Relaxed structures from a DFT study of Ni substituting for Al at the asymmetric 35.4° grain boundary (1 -4 1)/(-11 -4 5) (Σ27) in CsCl-type NiAl

They can include metastable forms and reference structures, such as a clean host or a free molecule. Learned potentials proposed many of the starting structures, and made any amorphous part.

A form of the boundary (Al131Ni147), relaxed in r2SCAN:
278
Lattice="9.498 0 -0.001 -4.3173 10.99 -0.0055 -0.081 4.5306 31.6891" pbc="T T T"
Al 0.837 1.839 0.023
Ni 5.6 1.843 0.013
Ni -2.159 5.495 0
Al 2.59 5.495 0
Ni -2.984 8.124 0.633
Ni 3.005 0.814 0.692
Al 7.779 0.805 0.73
Al -0.025 4.478 0.697
Ni 4.729 4.491 0.678
Al 1.75 8.143 0.657
Ni 2.129 3.479 1.341
Al -0.834 7.102 1.337
Ni 3.903 7.101 1.326
Al 0.873 10.785 1.341
Al 6.88 3.488 1.373
Ni -3.885 10.787 1.356
Al 4.266 2.464 2.033
Ni 1.299 6.102 2.027
Al 6.057 6.093 2.005
Ni 3.05 9.739 2.015
Al -1.706 9.76 1.999
Ni -0.475 2.469 2.063
Ni 6.399 1.497 2.638
Al 5.227 8.751 2.62
Al 1.685 1.433 2.69
Ni -1.316 5.064 2.747
Al 3.432 5.076 2.709
Ni 0.483 8.745 2.674
Ni -2.099 7.691 3.315
Al 2.609 7.685 3.33
Al 0.832 4.115 3.365
Ni 5.586 4.089 3.422
Ni -0.423 11.384 3.363
Ni 4.217 11.444 3.438
Ni 4.753 6.671 3.978
Ni -3.042 10.411 3.964
Ni 2.921 3.118 4.09
Al 0.016 6.71 4.091
Al 1.895 10.51 4.058
Al 7.735 2.87 4.197
Ni 0.473 2.114 4.626
Ni 3.993 9.216 4.559
Al 5.038 2.103 4.677
Al -0.782 9.314 4.665
Ni 2.131 5.691 4.799
Al 6.897 5.671 4.752
Al 6.083 8.269 5.248
Ni 1.434 8.371 5.272
Al 2.532 1.106 5.426
Ni -0.48 4.644 5.365
Al 4.302 4.701 5.472
Ni 0.373 11.055 5.913
Al 4.961 11.173 5.889
Ni -1.354 7.293 6.045
Ni 6.35 3.694 6.096
Al 3.528 7.308 6.082
Al 1.54 3.599 6.164
Ni -2.257 9.986 6.333
Ni 2.775 10.178 6.338
Al 6.671 1.448 6.595
Ni 5.808 6.418 6.848
Al 0.876 6.524 6.863
Ni 3.981 2.609 6.987
Ni -0.598 2.513 7.12
Ni 4.894 9.03 7.124
Ni 0.055 8.944 7.175
Ni 2.875 5.123 7.295
Al 7.825 4.908 7.429
Al -1.026 11.355 7.968
Ni -3.439 11.162 8.078
Al 2.523 8.814 8.168
Ni 1.319 10.907 8.151
Al 5.096 4.589 8.307
Ni -2.191 8.959 8.344
Ni 0.521 4.659 8.419
Ni -0.952 6.91 8.463
Ni 3.923 6.907 8.493
Al 1.651 2.472 8.615
Ni 6.419 2.555 8.689
Al 3.655 11.417 8.704
Al 6.106 7.193 9.324
Ni 1.351 7.127 9.357
Al -0.012 9.252 9.441
Ni 4.782 9.318 9.444
Ni 3.853 2.963 9.713
Al 8.603 3.037 9.652
Al 2.601 5.098 9.654
Ni 7.231 5.077 9.728
Al 0.801 11.928 10.146
Ni -3.994 11.961 10.26
Al -2.607 9.941 10.397
Ni 2.187 9.875 10.379
Al -0.086 5.645 10.644
Al 3.404 7.723 10.638
Ni 4.732 5.603 10.731
Ni -1.407 7.79 10.717
Ni 1.235 3.478 10.902
Al 5.962 3.477 10.937
Ni 3.011 12.415 11.117
Al -1.759 12.408 11.177
Al 4.289 10.323 11.546
Ni -0.453 10.309 11.602
Al 0.852 8.171 11.709
Ni 5.579 8.192 11.722
Ni 2.09 6.044 11.878
Al 6.843 6.08 11.913
Al 3.404 3.954 12.043
Ni 8.152 3.973 12.027
Ni 4.705 1.866 12.347
Al -0.057 1.912 12.372
Ni -3.04 10.826 12.643
Al 1.725 10.795 12.612
Ni 2.994 8.694 12.843
Al -1.774 8.691 12.886
Al 4.259 6.549 13.017
Ni -0.486 6.558 12.992
Ni 5.531 4.429 13.191
Al 0.794 4.45 13.184
Al 6.866 2.357 13.427
Ni 2.113 2.378 13.453
Al -0.897 11.278 13.777
Ni 3.865 11.27 13.763
Ni 0.415 9.178 13.965
Al 5.148 9.16 13.977
Al 1.679 7.039 14.145
Ni 6.409 7.038 14.155
Ni 2.947 4.916 14.325
Al 7.702 4.925 14.323
Al 4.264 2.831 14.593
Ni 8.996 2.838 14.568
Al -3.486 11.744 14.873
Ni 1.282 11.743 14.852
Ni -2.195 9.646 15.105
Al 2.571 9.633 15.101
Al -0.907 7.519 15.273
Ni 3.841 7.507 15.288
Ni 0.359 5.398 15.433
Al 5.116 5.389 15.468
Al 1.667 3.301 15.703
Ni 6.431 3.292 15.681
Ni -1.335 12.211 16.01
Al 3.43 12.202 15.989
Al -0.02 10.115 16.224
Ni 4.738 10.105 16.258
Ni 1.255 7.997 16.403
Al 6.003 7.985 16.418
Al 2.526 5.871 16.591
Ni 7.291 5.857 16.586
Ni 3.814 3.76 16.84
Al 8.582 3.76 16.818
Ni -3.9 12.665 17.123
Al 0.833 12.673 17.099
Al -2.606 10.579 17.369
Ni 2.149 10.588 17.367
Ni -1.312 8.465 17.536
Al 3.418 8.464 17.547
Al -0.052 6.344 17.715
Ni 4.682 6.325 17.726
Ni 1.231 4.233 17.928
Al 5.993 4.225 17.915
Ni 2.984 13.125 18.239
Al -1.769 13.147 18.265
Ni -0.434 11.074 18.501
Al 4.303 11.053 18.508
Ni 5.582 8.945 18.699
Al 0.837 8.955 18.674
Ni 2.102 6.809 18.849
Al 6.87 6.812 18.805
Ni 8.136 4.678 19.048
Al 3.371 4.708 19.08
Ni 0.391 13.638 19.345
Al 5.153 13.592 19.32
Al 1.692 11.55 19.648
Ni -3.055 11.53 19.664
Al -1.747 9.424 19.778
Ni 3.006 9.459 19.814
Ni -0.483 7.311 19.969
Al 4.244 7.332 19.982
Al 0.807 5.18 20.146
Ni 5.549 5.194 20.089
Al 6.855 3.096 20.515
Ni 2.085 3.088 20.575
Al -0.866 12.027 20.754
Ni 3.861 12.025 20.79
Ni 6.503 7.713 20.975
Ni 0.365 9.9 20.961
Al 5.183 9.858 21.048
Al 1.692 7.78 21.054
Ni 2.909 5.629 21.312
Al 7.703 5.563 21.295
Ni 9.091 3.542 21.431
Al 4.295 3.575 21.546
Ni -2.134 10.426 21.964
Al 2.495 10.405 22.037
Al -3.506 12.466 22.039
Ni 1.243 12.541 21.979
Ni 0.314 6.185 22.248
Al 5.108 6.251 22.251
Ni 3.745 8.376 22.335
Al -1.01 8.31 22.367
Al 1.441 4.087 22.987
Ni -1.323 12.948 23.002
Al 3.446 13.031 23.077
Ni 1.173 8.597 23.198
Ni 6.048 8.594 23.229
Ni 7.287 6.544 23.348
Ni 4.575 10.844 23.272
Al 0 10.914 23.384
Ni 3.778 4.596 23.541
Al 2.573 6.689 23.524
Ni 8.536 4.341 23.613
Al 6.122 4.149 23.723
Al -2.729 10.596 24.263
Ni 2.221 10.38 24.397
Ni 5.042 6.559 24.517
Ni 0.202 6.474 24.568
Ni 5.694 12.99 24.571
Ni 1.115 12.894 24.705
Al 4.22 8.98 24.828
Ni -0.711 9.085 24.844
Al -1.575 14.055 25.096
Ni 2.322 5.325 25.353
Ni 7.353 5.518 25.359
Al 3.557 11.905 25.527
Al 1.569 8.195 25.609
Ni 6.45 8.21 25.647
Ni -1.253 11.81 25.595
Al 0.135 4.331 25.803
Ni 4.724 4.448 25.779
Al 0.794 10.802 26.22
Ni 5.576 10.859 26.327
Al 2.565 14.398 26.266
Ni 3.662 7.133 26.42
Al -0.986 7.235 26.443
Al -1.801 9.832 26.94
Ni 2.966 9.812 26.893
Al 5.878 6.189 27.026
Al 0.058 13.401 27.014
Ni 1.104 6.287 27.133
Ni 4.623 13.39 27.066
Al -2.639 12.633 27.495
Al 3.202 4.993 27.634
Al 5.08 8.793 27.601
Ni 2.175 12.385 27.602
Ni 8.138 5.092 27.727
Ni 0.343 8.833 27.714
Ni 0.879 4.059 28.254
Ni 5.519 4.12 28.328
Ni -0.489 11.414 28.269
Al 4.264 11.388 28.326
Al 2.487 7.818 28.362
Ni 7.195 7.812 28.376
Ni 6.412 10.439 28.945
Ni 4.613 6.758 29.018
Al 1.664 10.427 28.983
Al 3.411 14.071 29.001
Al -0.131 6.752 29.071
Ni -1.303 14.006 29.054
Ni 5.572 13.034 29.629
Al 6.802 5.744 29.693
Ni 2.046 5.764 29.677
Al -0.961 9.41 29.687
Ni 3.797 9.402 29.664
Al 0.831 13.039 29.659
Ni 8.982 4.717 30.336
Al -1.784 12.016 30.318
Al 4.223 4.718 30.35
Ni 1.194 8.402 30.366
Al 5.931 8.401 30.354
Ni 2.967 12.024 30.35
Al 3.346 7.36 31.034
Ni 0.367 11.013 31.014
Al 5.121 11.026 30.994
Al -2.682 14.699 30.962
Ni 2.091 14.689 31
Ni 8.081 7.379 31.059
Ni -0.504 13.66 31.679
Al 4.26 13.664 31.669

A form of the boundary (Al131Ni147), relaxed in r2SCAN:
278
Lattice="9.498 0 -0.0057 -4.3173 10.99 -0.0055 0.0145 4.753 31.6969" pbc="T T T"
Al 0.842 1.834 0.011
Ni 5.586 1.836 0.013
Ni -2.159 5.495 0
Al 2.59 5.495 0
Al 4.32 9.133 -0.007
Ni -2.986 8.113 0.639
Ni 3.022 0.818 0.687
Al 7.76 0.811 0.676
Al -0.019 4.478 0.693
Ni 4.734 4.487 0.673
Al 1.755 8.137 0.659
Ni 2.133 3.489 1.346
Al -0.836 7.099 1.334
Ni 3.907 7.111 1.326
Al 6.871 3.471 1.379
Ni -3.874 10.796 1.358
Al 0.858 10.784 1.37
Al 4.284 2.468 2.041
Ni 1.312 6.09 2.028
Al 6.057 6.084 2.021
Al -1.707 9.765 2.014
Ni -0.483 2.468 2.067
Ni 3.036 9.762 2.058
Al 5.248 8.734 2.639
Ni 6.433 1.441 2.677
Al 1.716 1.461 2.688
Ni -1.305 5.044 2.737
Al 3.456 5.088 2.709
Ni 0.486 8.709 2.671
Ni -2.089 7.664 3.329
Al 0.859 4.094 3.404
Ni 5.589 4.096 3.445
Al 2.622 7.686 3.361
Ni -0.472 11.442 3.432
Al 4.287 11.409 3.373
Ni 2.953 3.117 4.048
Ni 4.769 6.676 4.035
Ni -3.015 10.475 4.015
Al 0.027 6.658 4.076
Al 1.772 10.428 4.099
Al 7.711 2.97 4.19
Ni 0.403 2.076 4.636
Al -0.805 9.33 4.613
Ni 4.008 9.25 4.582
Al 5.055 2.105 4.713
Ni 2.193 5.685 4.787
Al 6.941 5.665 4.779
Ni 1.334 8.294 5.317
Al 6.127 8.306 5.263
Ni -0.402 4.571 5.405
Al 4.289 4.654 5.523
Al 2.479 1.279 5.643
Ni -1.267 7.33 6.022
Ni 0.31 11.062 5.972
Al 4.98 11.159 6.015
Ni 6.385 3.707 6.131
Al 3.515 7.325 6.134
Ni 1.658 3.534 6.155
Ni 2.744 10.127 6.343
Ni -2.181 10.043 6.357
Al 6.705 1.437 6.611
Al 0.899 6.342 6.821
Ni 5.878 6.471 6.864
Ni 4.186 2.546 7.125
Ni 8.922 2.516 7.127
Ni 4.969 9.021 7.16
Al 0.083 8.955 7.273
Al 7.867 4.951 7.429
Ni 2.881 5.053 7.36
Ni -3.382 11.223 8.11
Ni 1.387 10.952 8.187
Al -0.989 11.365 8.158
Al 5.141 4.651 8.322
Al 2.694 8.922 8.291
Al 1.751 2.613 8.433
Ni -2.189 8.976 8.361
Ni 0.517 4.702 8.501
Ni 3.955 6.925 8.499
Ni -0.904 6.956 8.459
Ni 6.477 2.626 8.695
Al 3.708 11.496 8.747
Al 6.127 7.231 9.339
Ni 1.349 7.285 9.348
Ni 4.876 9.393 9.481
Ni -0.051 9.495 9.531
Ni 3.873 3.077 9.738
Al 8.656 3.081 9.669
Ni 7.293 5.133 9.738
Al 2.608 5.236 9.686
Al 0.827 11.994 10.164
Ni -3.908 12.032 10.26
Al -2.465 10.017 10.401
Ni 2.259 9.992 10.409
Al -0.033 5.738 10.662
Ni 4.772 5.671 10.748
Ni -1.384 7.812 10.689
Al 3.454 7.807 10.65
Ni 1.277 3.565 10.878
Al 6.001 3.55 10.942
Ni 3.057 12.502 11.124
Al -1.717 12.526 11.181
Al 0.845 8.338 11.614
Al 4.35 10.416 11.552
Ni 5.637 8.283 11.737
Ni -0.427 10.496 11.701
Ni 2.112 6.189 11.905
Al 6.888 6.163 11.921
Ni 8.197 4.054 12.035
Al 3.427 4.067 12.056
Al -0.011 2.005 12.367
Ni 4.738 1.985 12.37
Ni -2.99 10.925 12.648
Al 1.772 10.907 12.628
Ni 3.017 8.794 12.832
Al -1.722 8.789 12.873
Ni -0.432 6.673 12.987
Al 4.3 6.651 13.026
Ni 5.568 4.523 13.191
Al 0.834 4.555 13.179
Al 6.911 2.456 13.431
Ni 2.14 2.489 13.46
Al -0.864 11.397 13.819
Ni 3.916 11.371 13.763
Ni 0.457 9.284 13.961
Al 5.188 9.261 13.979
Al 1.713 7.16 14.144
Ni 6.454 7.145 14.159
Ni 2.978 5.027 14.334
Al 7.75 5.033 14.321
Al 4.298 2.939 14.603
Ni 9.047 2.944 14.568
Al -3.445 11.846 14.883
Ni 1.329 11.849 14.865
Ni -2.157 9.744 15.118
Al 2.613 9.737 15.102
Al -0.863 7.629 15.273
Ni 3.88 7.614 15.292
Ni 0.403 5.511 15.433
Al 5.154 5.499 15.47
Al 1.703 3.41 15.713
Ni 6.476 3.404 15.665
Ni -1.3 12.316 16.035
Al 3.473 12.31 15.988
Al 0.022 10.221 16.23
Ni 4.773 10.209 16.268
Ni 1.296 8.105 16.408
Al 6.039 8.091 16.427
Al 2.563 5.983 16.599
Ni 7.333 5.976 16.582
Ni 3.847 3.87 16.835
Al 8.621 3.874 16.817
Ni -3.871 12.775 17.133
Al 0.878 12.781 17.098
Al -2.574 10.687 17.379
Ni 2.198 10.693 17.366
Ni -1.278 8.575 17.541
Al 3.463 8.56 17.556
Ni 4.719 6.435 17.739
Al -0.012 6.459 17.721
Ni 1.26 4.348 17.938
Al 6.04 4.323 17.882
Ni 3.036 13.231 18.241
Al -1.735 13.264 18.27
Ni -0.392 11.196 18.51
Al 4.342 11.164 18.522
Ni 5.608 9.046 18.713
Al 0.876 9.068 18.675
Al 6.898 6.93 18.827
Ni 2.159 6.926 18.868
Al 3.404 4.812 19.072
Ni 8.166 4.795 19.053
Ni 0.438 13.735 19.331
Al 5.187 13.714 19.334
Al 1.749 11.652 19.644
Ni -3.021 11.665 19.665
Ni 3.064 9.531 19.796
Al -1.712 9.556 19.779
Ni 5.603 5.223 19.999
Ni -0.461 7.436 19.964
Al 0.826 5.303 20.148
Al 4.331 7.382 20.086
Al 6.893 3.193 20.519
Ni 2.119 3.218 20.577
Al -0.825 12.169 20.758
Ni 3.899 12.155 20.822
Ni 6.56 7.908 21.012
Ni 0.404 10.048 20.953
Al 5.209 9.982 21.038
Al 1.722 7.913 21.05
Ni 2.917 5.728 21.291
Al 7.641 5.702 21.3
Ni 9.084 3.687 21.44
Al 4.349 3.726 21.537
Al 2.568 10.483 22.014
Ni -2.117 10.586 21.962
Al -3.48 12.638 22.032
Ni 1.303 12.643 21.962
Ni 5.227 6.225 22.17
Ni 0.3 6.326 22.219
Ni 3.827 8.435 22.352
Al -0.951 8.488 22.362
Al 1.468 4.223 22.954
Ni -1.301 13.094 23.006
Ni 1.221 8.795 23.201
Ni 6.08 8.764 23.241
Ni 4.659 11.018 23.199
Ni 7.365 6.743 23.34
Al 3.425 13.106 23.267
Al 2.482 6.798 23.409
Al 0.035 11.069 23.378
Al 6.165 4.354 23.542
Ni 3.789 4.768 23.514
Ni 8.558 4.497 23.591
Ni 2.295 10.667 24.34
Al -2.691 10.769 24.271
Al 5.093 6.765 24.428
Ni 0.207 6.698 24.54
Ni 0.99 13.173 24.575
Ni 5.752 13.204 24.567
Ni -0.702 9.249 24.836
Al 4.277 9.378 24.879
Al -1.529 14.283 25.089
Ni 7.357 5.677 25.344
Ni 2.432 5.592 25.358
Ni 3.518 12.186 25.546
Al 1.661 8.394 25.567
Ni -1.209 12.012 25.57
Al 0.196 4.56 25.685
Ni 4.866 4.657 25.728
Ni 6.443 8.39 25.679
Al 2.697 14.441 26.057
Al 0.887 11.065 26.178
Ni 5.578 11.149 26.295
Al -0.951 7.414 26.438
Ni 3.842 7.426 26.383
Ni 2.983 10.035 26.913
Al -1.765 10.054 26.921
Al 0.121 13.614 26.988
Al 5.981 6.389 27.088
Ni 1.168 6.469 27.118
Ni 4.773 13.644 27.064
Al -2.535 12.75 27.51
Al 3.404 5.291 27.602
Al 5.149 9.062 27.625
Ni 8.191 5.245 27.686
Ni 0.407 9.044 27.665
Ni 2.223 12.603 27.652
Al 0.889 4.31 28.328
Ni 5.648 4.277 28.269
Al 2.554 8.033 28.339
Ni -0.413 11.624 28.255
Al 4.317 11.626 28.297
Ni 7.265 8.056 28.372
Ni 4.69 7.01 29.029
Al 1.72 10.631 28.991
Ni 6.481 10.675 28.963
Ni -1.257 14.279 29.024
Al 3.46 14.258 29.012
Al -0.072 6.986 29.062
Ni 2.14 5.958 29.643
Ni 5.659 13.252 29.633
Al 6.883 5.955 29.686
Al -0.881 9.636 29.68
Ni 3.864 9.63 29.673
Al 0.892 13.252 29.66
Al 4.318 4.935 30.331
Ni 9.05 4.924 30.343
Al -1.695 12.249 30.321
Ni 1.269 8.609 30.374
Al 6.012 8.621 30.366
Ni 3.043 12.23 30.354
Al 3.421 7.582 31.042
Ni 0.442 11.233 31.027
Al 5.195 11.241 31.008
Al -2.584 14.909 31.024
Ni 2.154 14.902 31.014
Ni 8.162 7.607 31.061
Ni -0.41 13.884 31.687

A form of the boundary (Al131Ni147), relaxed in r2SCAN:
278
Lattice="9.498 0 -0.0025 -4.3173 10.99 -0.0114 -0.3153 4.5122 31.7042" pbc="T T T"
Al 0.847 1.84 0.02
Ni 5.589 1.851 0.032
Ni -2.159 5.495 0
Al 2.59 5.495 0
Ni -2.99 8.105 0.63
Al 1.748 8.142 0.646
Ni 3.032 0.819 0.697
Al 7.761 0.815 0.679
Al -0.017 4.489 0.701
Ni 4.738 4.472 0.685
Ni 2.143 3.483 1.348
Al -0.843 7.102 1.344
Ni 3.9 7.117 1.317
Ni -3.872 10.781 1.333
Al 0.87 10.78 1.345
Al 6.878 3.481 1.386
Ni 1.296 6.115 2.029
Al 6.051 6.087 2.013
Al -1.704 9.745 2.005
Al 4.308 2.445 2.114
Ni -0.493 2.475 2.086
Ni 3.028 9.766 2.05
Al 5.233 8.732 2.631
Ni 6.471 1.436 2.653
Al 1.724 1.451 2.669
Al 3.435 5.1 2.698
Ni 0.484 8.734 2.673
Ni -1.327 5.055 2.767
Ni -2.104 7.669 3.349
Al 2.612 7.699 3.346
Al 0.827 4.116 3.376
Ni 5.583 4.12 3.418
Ni -0.438 11.345 3.366
Al 4.305 11.403 3.358
Ni 2.911 3.148 4.039
Ni 4.748 6.689 3.989
Ni -3.029 10.44 3.965
Al 0.032 6.697 4.096
Al 1.785 10.51 4.109
Al 7.637 2.929 4.264
Ni 0.433 2.088 4.614
Ni 3.983 9.262 4.592
Ni 5.111 2.069 4.68
Al -0.764 9.258 4.678
Ni 2.145 5.683 4.813
Al 6.862 5.685 4.8
Al 6.09 8.304 5.282
Ni 1.457 8.353 5.32
Al 2.668 1.215 5.367
Al 4.279 4.599 5.448
Ni -0.487 4.656 5.386
Ni -1.334 7.27 6.044
Ni 0.31 10.975 5.957
Al 5.032 11.207 6.021
Al 3.553 7.25 6.096
Al 1.51 3.578 6.164
Ni 6.31 3.753 6.169
Ni -2.212 10.137 6.267
Ni 2.767 10.238 6.362
Al 6.488 1.48 6.533
Al 0.868 6.501 6.902
Ni 4.026 2.58 7.035
Ni 5.886 6.517 7.025
Ni 8.805 2.515 7.075
Ni 4.813 9.034 7.118
Ni 0.071 8.899 7.247
Ni 2.863 5.076 7.292
Al 7.805 4.893 7.459
Al -2.317 8.725 8.011
Al -1.032 11.338 8.03
Al 2.441 8.798 8.144
Ni 1.304 10.907 8.175
Ni -3.405 11.009 8.204
Al 5.04 4.577 8.327
Ni 0.489 4.581 8.392
Ni -1.033 6.861 8.522
Ni 3.843 6.891 8.506
Al 1.558 2.383 8.619
Al 3.635 11.389 8.63
Ni 6.325 2.504 8.706
Ni 1.231 7.178 9.358
Al 5.944 7.088 9.525
Ni 4.726 9.249 9.47
Ni -0.266 9.443 9.475
Al 8.514 2.998 9.641
Ni 3.739 2.945 9.714
Al 2.485 5.115 9.65
Ni 7.118 5.012 9.753
Al 0.646 11.846 10.173
Ni 2.107 9.848 10.348
Ni -4.096 11.916 10.273
Al -2.638 9.904 10.402
Al -0.185 5.625 10.627
Al 3.297 7.699 10.648
Ni -1.536 7.751 10.726
Ni 4.586 5.52 10.782
Ni 1.126 3.461 10.889
Al 5.844 3.418 10.951
Ni 2.9 12.361 11.081
Al -1.885 12.4 11.203
Al 4.18 10.287 11.541
Al 0.691 8.229 11.597
Ni -0.606 10.347 11.704
Ni 5.471 8.184 11.765
Al 6.737 6.048 11.942
Ni 1.961 6.062 11.878
Ni 8.044 3.947 12.02
Al 3.264 3.93 12.065
Ni 4.58 1.845 12.372
Al 9.32 1.89 12.364
Al 1.613 10.772 12.602
Ni -3.166 10.807 12.669
Ni 2.863 8.669 12.833
Al -1.892 8.671 12.904
Al 4.138 6.528 13.037
Ni -0.573 6.557 12.99
Al 0.678 4.438 13.175
Ni 5.404 4.395 13.203
Al 6.754 2.331 13.415
Ni 1.975 2.361 13.48
Ni 3.75 11.248 13.757
Al -1.026 11.267 13.825
Al 5.02 9.139 13.998
Ni 0.306 9.157 13.952
Al 1.563 7.031 14.137
Ni 6.286 7.023 14.172
Ni 2.819 4.898 14.343
Al 7.593 4.911 14.315
Al 4.138 2.81 14.612
Ni 8.883 2.829 14.558
Al -3.613 11.723 14.895
Ni 1.174 11.724 14.852
Ni -2.324 9.621 15.139
Al 2.454 9.613 15.1
Al -1.018 7.504 15.272
Ni 3.716 7.485 15.316
Ni 0.25 5.384 15.429
Al 4.991 5.37 15.482
Al 1.541 3.282 15.724
Ni 6.323 3.276 15.664
Ni -1.466 12.19 16.045
Al 3.316 12.184 15.985
Al -0.134 10.096 16.227
Ni 4.607 10.083 16.28
Ni 1.142 7.981 16.393
Al 5.875 7.962 16.437
Ni 7.181 5.845 16.57
Al 2.403 5.853 16.609
Al 8.47 3.743 16.814
Ni 3.683 3.742 16.858
Al 0.719 12.656 17.097
Ni -4.026 12.638 17.151
Al -2.736 10.555 17.394
Ni 2.038 10.568 17.366
Ni -1.429 8.443 17.537
Al 3.294 8.435 17.572
Al -0.163 6.327 17.711
Ni 4.552 6.31 17.757
Al 5.883 4.2 17.885
Ni 1.107 4.218 17.952
Ni 2.882 13.105 18.23
Al -1.897 13.136 18.294
Al 4.179 11.028 18.535
Ni -0.547 11.071 18.506
Al 0.719 8.938 18.672
Ni 5.43 8.909 18.719
Al 6.75 6.795 18.805
Ni 1.994 6.797 18.877
Ni 8.023 4.659 19.041
Al 3.245 4.694 19.107
Ni 0.277 13.621 19.337
Al 5.035 13.576 19.343
Al 1.593 11.536 19.644
Ni -3.187 11.52 19.69
Al -1.88 9.418 19.767
Ni 2.896 9.404 19.832
Ni -0.614 7.282 19.944
Ni 5.463 5.12 20.005
Al 4.166 7.238 20.112
Al 0.677 5.179 20.168
Al 6.742 3.066 20.506
Ni 1.957 3.105 20.628
Al -0.987 12.048 20.759
Ni 3.731 12.005 20.821
Ni 0.271 9.946 20.927
Ni 6.393 7.715 20.984
Al 1.56 7.767 21.061
Al 5.043 9.841 21.082
Al 7.495 5.562 21.307
Ni 8.954 3.55 21.436
Ni 2.75 5.618 21.361
Al 4.211 3.62 21.536
Ni -2.261 10.454 21.956
Ni 1.118 12.521 21.995
Al 2.372 10.351 22.059
Al -3.657 12.468 22.068
Ni 5.123 6.024 22.234
Ni 0.131 6.217 22.239
Al -1.087 8.378 22.184
Ni 3.626 8.288 22.351
Ni -1.467 12.963 23.003
Al 1.222 4.077 23.079
Al 3.3 13.083 23.09
Ni 1.014 8.575 23.204
Ni 5.891 8.605 23.187
Ni 4.368 10.885 23.317
Al -0.183 10.889 23.382
Ni 8.262 4.458 23.505
Ni 3.553 4.559 23.534
Al 2.417 6.668 23.565
Al 5.889 4.128 23.679
Al 7.174 6.741 23.698
Al -2.947 10.573 24.25
Ni 1.994 10.39 24.417
Ni 4.786 6.567 24.462
Ni 0.044 6.432 24.591
Ni -3.948 12.951 24.634
Ni -1.029 8.949 24.684
Ni 0.831 12.886 24.674
Al 3.989 8.965 24.807
Al -1.63 13.986 25.176
Ni 2.09 5.228 25.347
Ni 7.069 5.329 25.442
Ni -1.453 11.713 25.54
Al 3.347 11.888 25.546
Al 1.304 8.216 25.613
Al -0.175 4.259 25.688
Ni 6.191 8.196 25.665
Ni 4.547 4.491 25.752
Ni 5.344 10.811 26.323
Al 0.578 10.867 26.261
Al 2.189 14.251 26.342
Ni 3.4 7.113 26.389
Al -1.233 7.162 26.427
Al -2.004 9.781 26.909
Ni 2.712 9.783 26.896
Al 5.622 6.208 27.031
Ni -0.254 13.397 27.029
Ni 0.874 6.205 27.117
Ni 4.424 13.378 27.095
Al -2.78 12.537 27.445
Al 3.072 4.957 27.6
Al 4.825 8.769 27.613
Ni 7.886 5.026 27.744
Ni 0.109 8.777 27.721
Ni 1.946 12.318 27.67
Ni 5.295 4.121 28.344
Ni -0.726 11.346 28.291
Al 4.03 11.35 28.333
Al 0.552 4.064 28.351
Al 2.245 7.767 28.364
Ni 6.961 7.797 28.36
Ni 6.184 10.411 28.942
Ni 4.373 6.732 29.036
Al 1.423 10.366 29.011
Al 3.134 14.015 29.04
Al -0.376 6.735 29.078
Ni -1.614 14.03 29.056
Al 0.55 13.021 29.596
Ni 5.35 12.991 29.623
Ni 1.829 5.7 29.659
Al 6.561 5.721 29.705
Al -1.194 9.379 29.696
Ni 3.561 9.351 29.68
Al -2.021 11.985 30.323
Al 3.987 4.687 30.364
Ni 8.729 4.686 30.376
Ni 0.957 8.349 30.392
Al 5.701 8.364 30.366
Ni 2.715 11.983 30.361
Ni 0.119 10.994 31.024
Al 4.874 10.978 31.008
Ni 1.825 14.647 31.013
Al -2.904 14.651 31.03
Al 3.11 7.324 31.063
Ni 7.847 7.361 31.079
Ni -0.732 13.615 31.677
Al 4.011 13.626 31.689
